Relaxed point defects in MnAl6 (Cmcm)

Each is one defect in a periodic cell, named by the atoms that it adds and removes. Nearby atoms may have rearranged, and its site needn't be the most stable one. Unless it was free, the lattice is the bulk crystal's, which may come from another functional.

One interstitial H atom (Al12HMn2, net moment 0.2 μB), relaxed in r2SCAN with the lattice free:
15
Lattice="3.7399 3.2016 -0.0213 -7.4797 0 0 0 -0.0573 8.8519" pbc="T T T"
Al -6.148 0.032 0.028
Al -1.337 0.032 0.028
Al -0.003 2.276 0.959
H -3.743 2.14 1.227
Mn -0.003 0.154 2.25
Al -5.148 1.244 2.362
Al -2.337 1.244 2.362
Al -0.003 2.205 3.612
Al -2.435 3.122 4.486
Al 2.429 3.122 4.486
Al -3.743 0.869 5.345
Al -1.372 1.795 6.682
Al 1.366 1.795 6.682
Mn -3.743 2.906 6.674
Al -3.743 0.826 7.952
